Relaxed crystal structures

Ga2GeS (I-42d), relaxed in HSE06:
{"group": "I-42d", "cell": {"a": 5.603, "c": 11.366}, "sites": [["Ga", "8d", 0.2445, 0.25, 0.125], ["Ge", "4a", 0, 0, 0], ["S", "4b", 0, 0, 0.5]]}
